Relaxed structures: Fddd InOF(011) on P42/mnm SnO2(110)

1 cell of InOF(011) on 2 of SnO2(110), with [01-1] along [001]; the film is strained by −3.0% and −4.6% in the plane and +3.6% along its normal. The learned potential PET-MAD placed the film on the substrate, for up to three pairs of terminations. DFT then relaxed up to 6 Å on each side of the interface, with the rest of the substrate held and the rest of the film rigid, and the same atoms of each slab alone.

The interface (24 F, 24 In, 72 O and 24 Sn atoms), relaxed in r2SCAN+rVV10:
144
Lattice="6.4097 0 0 0 6.7203 0 0 0 53.76" pbc="T T F"
O 3.204 0 7.019
O 6.409 0 7.019
O 1.602 2.111 8.192
O 4.807 2.111 8.192
O 1.602 4.6 8.19
O 4.806 4.6 8.19
Sn 1.602 6.716 8.184
Sn 4.807 6.716 8.184
Sn 3.204 3.356 8.455
Sn 6.409 3.356 8.455
O 0.001 6.716 9.632
O 3.206 6.716 9.632
O -0.001 3.359 10.448
O 3.204 3.359 10.448
O 1.603 1.313 11.725
O 4.807 1.313 11.725
O 1.602 5.403 11.726
O 4.807 5.403 11.726
Sn 0 6.718 11.678
Sn 3.205 6.718 11.678
Sn 1.602 3.358 11.768
Sn 4.807 3.358 11.768
O 0 3.36 13.024
O 3.205 3.36 13.024
O 0 0 13.772
O 3.205 0 13.772
Sn 1.602 0 15.078
Sn 4.807 0 15.078
O 1.602 2.054 15.078
O 4.807 2.054 15.078
Sn 0 3.36 15.078
Sn 3.205 3.36 15.078
O 1.602 4.666 15.078
O 4.807 4.666 15.078
O 0 0 16.384
O 3.205 0 16.384
O 0 3.36 17.132
O 3.205 3.36 17.132
Sn 0 0 18.439
Sn 3.205 0 18.439
O 1.602 1.306 18.439
O 4.807 1.306 18.439
Sn 1.602 3.36 18.439
Sn 4.807 3.36 18.439
O 1.602 5.414 18.439
O 4.807 5.414 18.439
O 0 3.36 19.745
O 3.205 3.36 19.745
O 0 0 20.493
O 3.205 0 20.493
O 1.597 2.047 21.82
O 4.81 2.05 21.829
Sn 0.001 3.367 21.817
Sn 3.201 3.36 21.802
O 1.603 4.661 21.759
O 4.804 4.66 21.774
Sn 1.59 6.711 21.78
Sn 4.825 6.713 21.784
O 3.207 6.674 23.049
O 0.009 6.641 23.114
O 3.17 3.444 23.855
O 6.404 3.477 23.876
Sn 3.226 0.074 25.03
O 1.572 1.339 25.032
O 4.868 1.331 24.984
Sn 0.024 0.033 25.208
Sn 1.568 3.391 25.23
Sn 4.758 3.374 25.16
O 1.659 5.469 25.311
O 4.796 5.467 25.307
O 3.165 3.201 26.472
O 6.311 3.422 26.526
F 3.34 0.637 26.923
O 0.173 6.717 27.351
In 5.729 4.878 28.078
O 3.728 5.093 28.239
In 2.298 6.466 28.487
In 3.093 3.167 28.713
F 1.306 4.494 28.702
In 6.056 1.401 28.965
O 1.684 1.649 29.113
F 4.046 1 29.243
O 5.211 3.25 29.312
F 5.979 6.074 29.95
F 2.361 6.173 30.564
O 2.96 3.304 30.989
O 6.29 1.594 31.178
In 1.944 1.554 31.519
In 5.025 3.189 31.553
F 0.434 4.303 31.784
F 3.884 0.95 32.057
In 5.706 6.575 32.211
In 2.379 4.891 32.301
O 4.472 4.964 32.618
O 1.333 6.678 32.783
F 1.907 2.525 33.554
F 5.1 2.526 33.59
O 5.648 0.01 34.441
O 2.456 5.002 34.457
In 4.518 5.051 34.916
In 1.298 6.66 34.929
F 3.175 0.845 35.25
F 0.005 4.206 35.251
In 5.072 1.69 35.586
In 1.881 3.3 35.574
O 0.724 1.643 36.047
O 3.941 3.369 36.061
F 1.272 5.886 36.948
F 4.488 5.885 36.912
O 5.037 1.642 37.815
O 1.82 3.37 37.799
In 0.689 1.69 38.274
In 3.879 3.3 38.287
F 2.586 0.846 38.609
F 5.756 4.205 38.608
In 1.243 5.05 38.945
In 4.462 6.66 38.932
O 0.112 0.009 39.419
O 3.305 5.003 39.405
F 0.659 2.525 40.271
F 3.853 2.526 40.306
O 4.401 0.01 41.157
O 1.209 5.002 41.173
In 0.089 6.715 41.593
In 3.255 5.102 41.702
F 5.068 4.019 41.884
F 2.034 0.681 42.082
In 3.853 1.775 42.265
In 0.609 3.367 42.346
O 5.943 1.634 42.77
O 2.644 3.401 42.819
F 6.35 5.535 43.425
F 3.515 5.66 43.821
O 3.817 1.682 44.431
O 0.654 3.31 44.686
F 1.214 0.498 44.863
In 5.854 1.682 44.979
In 2.765 3.369 45.138
In 0.097 5.198 45.522
In 3.18 0.044 45.677
F 4.793 3.83 45.89
O 5.261 0.015 46.109
O 2.094 5.069 46.192
F 2.592 1.84 46.717

The strained slab of Fddd InOF(011) alone (24 F, 24 In and 24 O atoms), relaxed in r2SCAN+rVV10:
72
Lattice="6.4097 0 0 0 6.7203 0 0 0 33.6" pbc="T T F"
F 3.141 1.875 7.037
O 3.626 5.108 7.543
O 0.462 0.043 7.641
F 0.932 3.858 7.84
In 2.545 0.082 8.062
In 5.626 5.227 8.211
In 2.955 3.419 8.611
In 6.274 1.712 8.759
F 4.509 0.515 8.888
O 5.067 3.34 9.034
O 1.904 1.721 9.304
F 2.185 5.66 9.893
F 5.776 5.539 10.321
O 3.102 3.432 10.924
O 6.175 1.668 10.951
In 5.136 3.421 11.38
In 1.864 1.811 11.457
F 3.661 0.657 11.626
F 0.693 4.017 11.855
In 2.491 5.144 12.034
In 5.623 0.043 12.145
O 1.295 0.038 12.543
O 4.542 5.029 12.598
F 1.914 2.517 13.42
F 5.108 2.518 13.456
O 5.656 0.002 14.307
O 2.464 4.994 14.323
In 4.525 5.043 14.782
In 1.306 6.652 14.795
F 3.182 0.837 15.116
F 0.012 4.198 15.117
In 1.888 3.292 15.44
In 5.079 1.682 15.452
O 0.731 1.635 15.912
O 3.948 3.361 15.927
F 1.279 5.878 16.814
F 4.495 5.877 16.778
O 5.045 1.634 17.681
O 1.827 3.362 17.665
In 0.697 1.683 18.14
In 3.887 3.292 18.153
F 2.594 0.838 18.474
F 5.763 4.197 18.474
In 1.25 5.042 18.81
In 4.469 6.652 18.798
O 0.119 0.001 19.285
O 3.312 4.995 19.271
F 0.667 2.517 20.136
F 3.86 2.518 20.172
O 4.408 0.002 21.023
O 1.216 4.994 21.039
In 0.096 6.708 21.459
In 3.262 5.094 21.567
F 5.076 4.011 21.75
F 2.042 0.673 21.948
In 3.86 1.767 22.131
In 0.616 3.36 22.212
O 5.95 1.626 22.636
O 2.651 3.393 22.684
F 6.357 5.528 23.291
F 3.523 5.652 23.687
O 3.825 1.674 24.297
O 0.661 3.303 24.552
F 1.221 0.49 24.729
In 5.861 1.675 24.845
In 2.773 3.361 25.004
In 0.104 5.191 25.387
In 3.188 0.036 25.543
F 4.8 3.822 25.756
O 5.269 0.007 25.975
O 2.102 5.061 26.057
F 2.6 1.832 26.583
